Relaxed crystal structures

Sr4Cu3Mn2O4S4 (Ibam), relaxed in r2SCAN:
{"group": "Ibam", "cell": {"a": 5.643, "b": 11.289, "c": 17.221}, "sites": [["Sr", "16k", 0.2435, 0.3763, 0.0999], ["Cu", "4a", 0, 0, 0.25], ["Cu", "8g", 0, 0.2553, 0.25], ["Mn", "8j", 0.2453, 0.1259, 0], ["O", "4c", 0, 0, 0], ["O", "4d", 0.5, 0, 0], ["O", "8j", 0.007, 0.7503, 0], ["S", "16k", 0.2419, 0.1271, 0.1718]]}

Sr4Cu3Mn2O4Se4 (Ibam), relaxed in r2SCAN:
{"group": "Ibam", "cell": {"a": 5.723, "b": 11.445, "c": 17.933}, "sites": [["Sr", "16k", 0.2474, 0.3749, 0.0953], ["Cu", "4a", 0, 0, 0.25], ["Cu", "8g", 0, 0.2499, 0.25], ["Mn", "8j", 0.2476, 0.1254, 0], ["O", "4c", 0, 0, 0], ["O", "4d", 0.5, 0, 0], ["O", "8j", 0.004, 0.7499, 0], ["Se", "16k", 0.2495, 0.1246, 0.1691]]}

Sr4Ag3Mn2O4S4 (Ibam), relaxed in r2SCAN:
{"group": "Ibam", "cell": {"a": 5.69, "b": 11.343, "c": 18.609}, "sites": [["Sr", "16k", 0.2465, 0.3754, 0.0924], ["Ag", "4a", 0, 0, 0.25], ["Ag", "8g", 0, 0.2705, 0.25], ["Mn", "8j", 0.2475, 0.1254, 0], ["O", "4c", 0, 0, 0], ["O", "4d", 0.5, 0, 0], ["O", "8j", 0.0038, 0.75, 0], ["S", "16k", 0.2449, 0.1249, 0.1553]]}

Ca4Cu3Mn2O4S4 (Ibam), relaxed in r2SCAN:
{"group": "Ibam", "cell": {"a": 5.513, "b": 11.028, "c": 16.645}, "sites": [["Ca", "16k", 0.2454, 0.3753, 0.096], ["Cu", "4a", 0, 0, 0.25], ["Cu", "8g", 0, 0.2546, 0.25], ["Mn", "8j", 0.2468, 0.1254, 0], ["O", "4c", 0, 0, 0], ["O", "4d", 0.5, 0, 0], ["O", "8j", 0.005, 0.7502, 0], ["S", "16k", 0.2456, 0.1256, 0.1671]]}

Ba4Cu3Mn2O4S4 (Ibam), relaxed in r2SCAN:
{"group": "Ibam", "cell": {"a": 5.785, "b": 11.575, "c": 18.164}, "sites": [["Ba", "16k", 0.241, 0.3773, 0.1038], ["Cu", "4a", 0, 0, 0.25], ["Cu", "8g", 0, 0.2577, 0.25], ["Mn", "8j", 0.2432, 0.1264, 0], ["O", "4c", 0, 0, 0], ["O", "4d", 0.5, 0, 0], ["O", "8j", 0.0099, 0.7503, 0], ["S", "16k", 0.2367, 0.129, 0.1789]]}

Ba4Ag3Mn2O4S4 (Ibam), relaxed in r2SCAN:
{"group": "Ibam", "cell": {"a": 5.855, "b": 11.691, "c": 19.234}, "sites": [["Ba", "16k", 0.2445, 0.3763, 0.0971], ["Ag", "4a", 0, 0, 0.25], ["Ag", "8g", 0, 0.2632, 0.25], ["Mn", "8j", 0.2456, 0.126, 0], ["O", "4c", 0, 0, 0], ["O", "4d", 0.5, 0, 0], ["O", "8j", 0.0064, 0.7499, 0], ["S", "16k", 0.243, 0.1261, 0.1622]]}

Ba4Ag3Mn2O4Se4 (Ibam), relaxed in r2SCAN:
{"group": "Ibam", "cell": {"a": 5.95, "b": 11.889, "c": 19.77}, "sites": [["Ba", "16k", 0.2474, 0.3751, 0.0932], ["Ag", "4a", 0, 0, 0.25], ["Ag", "8g", 0, 0.2558, 0.25], ["Mn", "8j", 0.2476, 0.1254, 0], ["O", "4c", 0, 0, 0], ["O", "4d", 0.5, 0, 0], ["O", "8j", 0.0044, 0.7495, 0], ["Se", "16k", 0.2493, 0.1241, 0.1613]]}
